Relaxed point defects in ZnBe2S3 (Cmc21)

Each is one defect in a periodic cell, named by the atoms that it adds and removes. Nearby atoms may have rearranged, and its site needn't be the most stable one. Unless it was free, the lattice is the bulk crystal's, which may come from another functional.

P in place of one S atom (Be24PS35Zn12, charge +1), relaxed in r2SCAN+rVV10:
72
Lattice="-10.6334 0 0 -5.3167 -9.2134 0 0 0 11.6517" pbc="T T T"
Be -8.827 -8.203 0.006
Be -7.115 -5.155 0.004
Be -8.823 -2.108 0.004
Zn -5.318 -2.009 0.019
S -12.57 -8.322 2.024
S -7.208 -5.199 2.131
S -3.398 -5.163 2.069
S -8.724 -2.172 2.125
S -1.899 -2.066 2.11
S -8.763 -8.218 2.166
S -5.307 -8.034 2.307
S -10.667 -4.948 2.303
S -5.31 -1.89 2.33
Zn -10.738 -7.197 2.799
Be -14.112 -7.13 2.786
Be -7.098 -7.148 2.903
Be -8.839 -4.118 2.908
Zn -5.301 -4.136 2.909
Be -12.466 -4.018 2.883
Zn -10.601 -1.061 2.898
Be -7.138 -1.038 2.88
Be -3.514 -0.965 2.888
P -13.745 -6.936 4.898
S -8.777 -4.167 5.039
S -12.603 -3.852 5.01
S -7.254 -1.094 5.024
S -3.456 -0.882 5.027
S -11.546 -7.085 5.071
S -7.03 -7.118 5.053
S -5.32 -4.231 5.228
S -10.589 -1.187 5.217
Be -3.493 -5.03 5.842
Be -8.844 -2.202 5.824
Be -1.807 -1.98 5.838
Zn -5.016 -8.209 5.877
Be -7.092 -5.162 5.861
Zn -10.781 -4.957 5.859
Zn -5.315 -2.013 5.875
Be -12.64 -8.542 6.009
Be -8.316 -8.386 5.957
S -8.699 -8.261 7.939
S -3.392 -5.182 7.948
S -8.72 -2.177 7.941
S -1.881 -2.088 7.95
S -12.547 -8.325 8.028
S -7.199 -5.196 7.961
S -10.647 -4.975 8.135
S -5.286 -8.034 8.15
S -5.3 -1.896 8.16
Zn -10.634 -7.207 8.714
Be -12.446 -4.056 8.742
Be -8.823 -4.103 8.75
Be -14.138 -7.126 8.761
Be -7.099 -7.133 8.756
Zn -5.298 -4.137 8.764
Zn -10.587 -1.072 8.765
Be -7.129 -1.075 8.774
Be -3.497 -1.007 8.763
S -12.54 -3.994 10.847
S -14.045 -7.087 10.852
S -7.219 -7.099 10.867
S -8.735 -4.057 10.861
S -7.233 -0.991 10.861
S -3.416 -0.945 10.873
S -10.628 -7.331 11.023
S -5.318 -4.246 11.061
S -10.612 -1.185 11.06
Be -12.443 -8.246 11.585
Zn -5.311 -8.155 11.645
Zn -10.655 -5.085 11.638
Be -3.501 -5.118 11.622
Be -1.796 -2.054 11.644

P in place of one S atom (Be24PS35Zn12, charge +3), loosely relaxed in r2SCAN+rVV10:
72
Lattice="-10.6334 0 0 -5.3167 -9.2134 0 0 0 11.6517" pbc="T T T"
Zn -10.69 -5.08 0.003
Be -3.571 -5.058 0.145
P -14.6 -8.104 1.891
S -12.494 -8.478 2.118
S -8.806 -8.252 2.114
S -7.146 -5.245 2.122
S -8.609 -2.257 2.088
S -1.807 -1.954 2.113
S -3.345 -4.893 2.211
S -10.649 -4.928 2.311
S -5.249 -1.907 2.3
Zn -10.442 -1.107 2.798
Be -8.805 -4.14 2.921
Zn -10.67 -7.103 2.978
Be -7.57 -6.964 3.042
Zn -5.35 -4.068 3.017
Be -12.343 -3.874 2.982
Be -7.049 -1.192 2.966
Be -3.485 -0.979 2.954
Be -14.2 -6.577 3.196
S -7.255 -7.077 5.041
S -8.746 -4.041 5.019
S -7.215 -0.964 5.034
S -3.427 -0.943 5.042
S -14.061 -7.032 5.14
S -12.524 -3.959 5.068
S -10.598 -1.138 5.127
S -10.65 -7.299 5.24
S -5.329 -4.236 5.28
Be -12.404 -8.245 5.809
Be -8.86 -8.227 5.836
Zn -5.363 -8.173 5.757
Be -7.143 -5.111 5.845
Be -8.814 -2.08 5.787
Be -1.799 -2.021 5.814
Zn -10.651 -5.05 5.868
Be -3.502 -5.033 5.88
Zn -5.315 -1.999 5.87
S -12.541 -8.283 7.934
S -8.77 -8.278 7.936
S -7.245 -5.184 7.939
S -8.713 -2.165 7.897
S -1.938 -2.122 7.929
S -3.444 -5.168 7.99
S -5.369 -8.076 8.177
Be -14.196 -7.162 8.165
S -10.669 -4.96 8.163
S -5.332 -1.902 8.161
Zn -10.645 -7.187 8.732
Be -7.246 -7.102 8.698
Be -8.854 -4.092 8.733
Zn -10.622 -1.221 8.664
Be -7.149 -1.047 8.708
Be -3.533 -1.003 8.744
Be -12.454 -4.068 8.761
Zn -5.374 -4.13 8.772
Zn -5.517 -8.328 10.793
S -7.357 -7.078 10.829
S -7.251 -1.011 10.822
S -12.615 -4.071 10.883
S -8.761 -4.084 10.851
S -3.44 -0.969 10.863
S -10.714 -7.328 11.045
S -10.639 -1.329 10.996
S -5.348 -4.299 11.077
Be -12.368 -8.367 11.631
Be -8.91 -8.239 11.623
S -14.271 -7.258 11.571
Be -7.15 -5.162 11.644
Be -8.796 -2.152 11.628
Be -1.849 -2.098 11.644
Zn -5.333 -2.048 11.638

P in place of one S atom (Be24PS35Zn12, charge +2, atomic moments summing to 0.6 μB), relaxed in r2SCAN+rVV10:
72
Lattice="-10.6334 0 0 -5.3167 -9.2134 0 0 0 11.6517" pbc="T T T"
S -8.352 -8.412 2.051
S -12.466 -8.256 2.122
S -3.478 -5.254 2.115
S -7.258 -4.994 2.105
S -1.958 -2.279 2.092
S -8.762 -2.032 2.122
P -6.173 -8.256 2.161
S -10.617 -4.955 2.295
S -5.319 -1.844 2.302
Be -12.462 -4.159 2.931
Be -8.868 -3.957 2.938
Zn -10.734 -1.181 2.898
Be -3.476 -1.133 2.947
Zn -10.647 -7.1 3.001
Zn -5.304 -4.068 2.959
Be -7.125 -0.998 2.96
Be -13.733 -6.977 3.056
Be -7.219 -6.73 3.087
S -14.038 -7.112 5.043
S -12.535 -4.044 5.035
S -8.751 -3.999 5.043
S -3.398 -0.97 5.031
S -7.233 -7.021 5.095
S -7.213 -0.944 5.052
S -10.596 -7.335 5.241
S -5.302 -4.237 5.24
S -10.634 -1.164 5.196
Be -8.803 -8.235 5.837
Zn -5.339 -8.159 5.821
Be -3.504 -5.131 5.846
Be -8.82 -2.05 5.83
Be -1.796 -2.089 5.822
Be -12.416 -8.235 5.855
Zn -10.632 -5.076 5.864
Be -7.122 -5.06 5.868
Zn -5.317 -2.005 5.858
S -8.702 -8.272 7.944
S -3.404 -5.205 7.949
S -8.717 -2.106 7.942
S -1.888 -2.133 7.931
S -12.508 -8.246 7.962
S -7.209 -5.15 7.96
S -5.311 -8.031 8.126
S -10.622 -4.97 8.155
S -5.312 -1.884 8.151
Be -14.134 -7.145 8.724
Be -7.114 -7.116 8.682
Be -12.436 -4.09 8.721
Zn -5.29 -4.121 8.742
Be -8.83 -4.046 8.734
Zn -10.628 -1.07 8.703
Be -7.118 -0.994 8.735
Be -3.494 -1.015 8.713
Zn -10.594 -7.202 8.752
S -7.239 -7.033 10.826
S -12.554 -4.067 10.84
S -3.398 -0.985 10.835
S -14.059 -7.131 10.878
S -8.743 -4.003 10.853
S -7.222 -0.946 10.862
S -10.646 -1.226 11.034
S -10.597 -7.336 11.089
S -5.305 -4.246 11.055
Zn -5.359 -8.199 11.44
Be -8.779 -8.244 11.535
Be -12.415 -8.226 11.622
Be -3.52 -5.167 11.625
Zn -10.635 -5.075 11.623
Be -7.127 -5.08 11.627
Be -8.817 -2.052 11.643
Be -1.824 -2.14 11.622
Zn -5.32 -2.007 11.635

P in place of one S atom (Be48PS71Zn24, charge -1), relaxed in r2SCAN+rVV10:
144
Lattice="10.6334 6.1423 5.8258 -10.6334 6.1423 5.8258 0 -12.2846 5.8258" pbc="T T T"
P -0.001 1.212 2.331
Zn -0.001 -0.971 2.876
Be -1.805 2.069 2.903
Be 1.802 2.068 2.905
S -1.907 -4.031 5.028
S 1.907 -4.033 5.028
S -3.405 -0.952 5.024
S 3.405 -0.95 5.024
S -1.93 2.128 5.047
S 1.929 2.126 5.048
S -7.23 5.192 5.022
S -3.412 5.196 5.026
S 3.411 5.198 5.026
S 7.229 5.19 5.023
S 0.001 -7.329 5.22
S 0.002 -1.211 5.227
S -5.323 1.898 5.226
S 5.325 1.898 5.227
S 0.001 4.959 5.222
Zn -0.002 1.045 5.75
Be -1.813 -8.231 5.821
Be 1.815 -8.233 5.82
Be -3.507 -5.147 5.814
Zn 0 -5.091 5.827
Be 3.508 -5.145 5.815
Be -1.799 -2.077 5.816
Be 1.801 -2.078 5.816
Zn -5.31 -1.996 5.814
Zn 5.31 -1.995 5.815
Be -7.129 1.002 5.819
Be -3.509 1.003 5.82
Be 3.509 1.004 5.822
Be 7.129 1.001 5.818
Be -8.839 4.074 5.823
Zn -5.323 4.148 5.818
Be -1.814 4.063 5.821
Be 1.815 4.061 5.82
Zn 5.321 4.148 5.818
Be 8.84 4.076 5.824
Zn 0.001 -11.204 5.914
S -1.935 -8.242 7.939
S 1.93 -8.243 7.939
S -3.417 -5.185 7.937
S 3.415 -5.184 7.938
S -1.91 -2.124 7.943
S 1.907 -2.125 7.943
S -7.222 0.942 7.94
S -3.414 0.941 7.943
S 3.414 0.944 7.945
S 7.222 0.94 7.94
S -8.73 4.001 7.938
S -1.907 4.022 7.945
S 1.908 4.019 7.944
S 8.729 4.001 7.938
S -7.199 7.095 7.936
S -3.402 7.089 7.938
S 3.403 7.092 7.939
S 7.199 7.093 7.935
S -0.002 -4.976 8.136
S -5.322 -1.903 8.128
S 5.316 -1.903 8.129
S -0.003 1.174 8.104
S -5.317 4.24 8.131
S 5.313 4.24 8.131
S -0.002 7.312 8.131
Zn -0.002 -7.243 8.73
Be -3.515 -7.136 8.725
Be 3.511 -7.136 8.724
Zn -5.322 -4.146 8.74
Be -1.809 -4.075 8.727
Be 1.805 -4.076 8.728
Zn 5.319 -4.146 8.739
Zn -0.003 -1.058 8.715
Be -7.127 -1.005 8.728
Be -3.513 -1.009 8.73
Be 3.509 -1.006 8.729
Be 7.123 -1.006 8.728
Zn -5.318 1.998 8.735
Zn 5.319 1.998 8.736
Be -8.826 2.072 8.727
Be -1.805 2.064 8.718
Be 1.8 2.061 8.719
Be 8.823 2.073 8.726
Be -7.142 5.141 8.715
Be -3.511 5.139 8.729
Zn 0.002 5.067 8.737
Be 3.509 5.14 8.728
Be 7.14 5.14 8.716
Zn -5.317 8.131 8.738
Zn 5.32 8.132 8.737
Be -1.807 8.212 8.729
Be 1.804 8.21 8.73
S -8.72 -4.023 10.825
S 8.721 -4.021 10.825
S -7.22 -0.951 10.848
S -3.41 -0.953 10.849
S 3.411 -0.951 10.849
S 7.22 -0.952 10.847
S -1.907 2.121 10.844
S 1.906 2.118 10.844
S -1.907 8.261 10.849
S 1.905 8.258 10.849
S -1.904 -4.023 10.851
S 1.905 -4.025 10.851
S -3.41 5.191 10.85
S 3.41 5.192 10.85
S -5.312 -4.244 11.046
S 5.315 -4.245 11.045
S 0.002 -1.173 11.033
S -5.315 1.897 11.045
S 5.318 1.897 11.046
S 0.001 4.967 11.045
S 0.002 11.109 11.025
Be -7.136 -5.135 11.644
Be -3.508 -5.142 11.643
Zn 0.001 -5.086 11.644
Be 3.51 -5.141 11.644
Be 7.138 -5.136 11.642
Be -1.806 -2.072 11.638
Be 1.808 -2.073 11.636
Zn 5.321 -2.003 11.649
Be -3.507 0.998 11.638
Be 3.509 0.999 11.639
Zn -0.001 1.072 11.644
Be -1.809 4.072 11.64
Be 1.81 4.069 11.639
Zn -0.002 7.216 11.647
Zn -5.319 -2.002 11.651
S -1.906 -2.124 13.756
S 1.905 -2.126 13.755
S -3.411 0.946 13.757
S 3.409 0.947 13.757
S -1.907 4.022 13.758
S 1.907 4.018 13.757
S -0.003 1.171 13.948
S -5.312 -1.9 13.961
S 5.307 -1.9 13.96
S -0.002 7.308 13.956
Zn -0.001 -1.073 14.567
Be -3.505 -1.004 14.556
Be 3.501 -1.003 14.554
Be -1.813 2.07 14.555
Be 1.81 2.068 14.556
Zn 0.001 5.065 14.566

P in place of one S atom (Be48PS71Zn24, atomic moments summing to 0.6 μB), relaxed in r2SCAN+rVV10:
144
Lattice="10.6334 6.1423 5.8258 -10.6334 6.1423 5.8258 0 -12.2846 5.8258" pbc="T T T"
P -0.083 1.177 2.269
Zn 0.077 -1.045 2.933
Be -1.83 2.153 2.934
Be 1.919 2.056 2.973
S -1.903 -4.018 5.025
S 1.91 -4.025 5.029
S 3.413 -0.957 5.027
S -3.401 -0.942 5.026
S 1.913 2.113 5.049
S -7.222 5.192 5.021
S -3.412 5.203 5.027
S 3.407 5.187 5.026
S 7.229 5.194 5.025
S -1.927 2.146 5.05
S 0.001 -7.32 5.224
S 0.012 -1.184 5.242
S -5.319 1.899 5.222
S 5.314 1.898 5.223
S -0.001 4.969 5.226
Zn 0.001 -11.202 5.829
Be -1.816 -8.216 5.809
Be 1.802 -8.236 5.803
Be -3.508 -5.137 5.812
Zn 0.001 -5.074 5.821
Be 3.505 -5.149 5.819
Be -1.805 -2.07 5.819
Be 1.816 -2.078 5.829
Zn -5.311 -1.993 5.817
Zn 5.321 -2.006 5.824
Be -7.126 1 5.817
Be -3.514 1.007 5.825
Be 3.517 0.986 5.832
Be 7.129 1.004 5.817
Zn -0.028 1.066 5.806
Be -8.826 4.071 5.811
Zn -5.315 4.147 5.819
Be -1.815 4.085 5.833
Be 1.806 4.076 5.826
Zn 5.323 4.148 5.819
Be 8.843 4.083 5.816
S 1.879 -8.31 7.94
S -1.938 -8.216 7.935
S -3.419 -5.173 7.936
S 3.402 -5.21 7.942
S -1.903 -2.119 7.94
S 1.915 -2.128 7.947
S -7.218 0.94 7.94
S -3.407 0.947 7.943
S 3.417 0.946 7.945
S 7.231 0.964 7.937
S -8.701 3.994 7.933
S -1.902 4.027 7.949
S 1.916 4.02 7.941
S 8.767 4.048 7.943
S -7.213 7.066 7.933
S -3.407 7.09 7.94
S 3.413 7.091 7.937
S 7.235 7.107 7.935
S 0 -4.974 8.133
S -5.317 -1.895 8.13
S 5.319 -1.903 8.132
S 0.001 1.173 8.126
S -5.304 4.235 8.133
S 5.334 4.25 8.129
S 0.001 7.313 8.131
Zn -0.013 -7.219 8.742
Be 3.5 -7.158 8.735
Be -3.526 -7.116 8.729
Zn 5.317 -4.151 8.74
Zn -5.324 -4.134 8.733
Be -1.809 -4.07 8.728
Be 1.808 -4.078 8.733
Zn 0.005 -1.07 8.735
Be -7.127 -1.008 8.729
Be -3.507 -1.004 8.73
Be 3.514 -1.006 8.734
Be 7.127 -0.994 8.727
Zn -5.315 1.99 8.741
Zn 5.321 2.006 8.734
Be -8.818 2.056 8.733
Be -1.806 2.071 8.729
Be 1.81 2.067 8.728
Be 8.841 2.085 8.728
Be -7.111 5.115 8.732
Be -3.504 5.14 8.736
Zn 0.006 5.07 8.739
Be 3.52 5.143 8.728
Be 7.15 5.154 8.728
Zn -5.307 8.133 8.743
Zn 5.319 8.142 8.737
Be -1.805 8.216 8.731
Be 1.809 8.212 8.729
S -8.722 -4.027 10.822
S -1.908 -4.019 10.849
S 8.717 -4.011 10.819
S -3.409 -0.952 10.85
S 7.222 -0.943 10.846
S -1.909 2.124 10.849
S 1.909 2.121 10.847
S 3.414 5.194 10.848
S 1.91 8.261 10.849
S 1.91 -4.022 10.852
S -7.23 -0.957 10.854
S 3.413 -0.948 10.851
S -3.41 5.195 10.855
S -1.906 8.269 10.854
S -5.318 -4.241 11.047
S 5.316 -4.246 11.047
S 0.003 -1.172 11.044
S 5.319 1.904 11.043
S 0.004 4.971 11.046
S 0.01 11.111 11.024
S -5.32 1.892 11.05
Be -7.131 -5.14 11.627
Be -3.509 -5.137 11.643
Zn 0 -5.065 11.645
Be 3.51 -5.142 11.643
Be 7.138 -5.133 11.633
Be -1.806 -2.069 11.641
Be 1.812 -2.07 11.64
Zn -5.316 -1.997 11.644
Zn 5.32 -1.998 11.644
Be -3.508 0.997 11.639
Be 3.512 1.003 11.638
Zn -0.001 1.076 11.641
Be -1.806 4.076 11.64
Be 1.812 4.072 11.638
Zn 0.001 7.218 11.646
S -1.91 -2.122 13.76
S 1.908 -2.124 13.759
S -3.416 0.943 13.757
S 3.411 0.948 13.757
S -1.908 4.027 13.757
S 1.907 4.02 13.758
S -0.007 1.175 13.946
S -5.327 -1.91 13.959
S 5.313 -1.896 13.957
S 0.005 7.31 13.958
Be 3.505 -1.002 14.55
Be -1.818 2.075 14.542
Be 1.808 2.067 14.538
Zn 0.001 -1.069 14.553
Be -3.51 -1.005 14.556
Zn 0.001 5.064 14.565
